Relaxed crystal structures

Rb2SnO2 (P212121), relaxed in r2SCAN:
{"group": "P2_12_12_1", "cell": {"a": 5.925, "b": 7.122, "c": 11.703}, "sites": [["Rb", "4a", -0.0073, 0.0929, 0.2918], ["Rb", "4a", 0.5146, 0.9508, 0.1222], ["Sn", "4a", 0.5292, 0.4029, 0.0406], ["O", "4a", 0.6647, 0.3157, 0.1865], ["O", "4a", 0.2144, 0.2765, 0.0654]]}
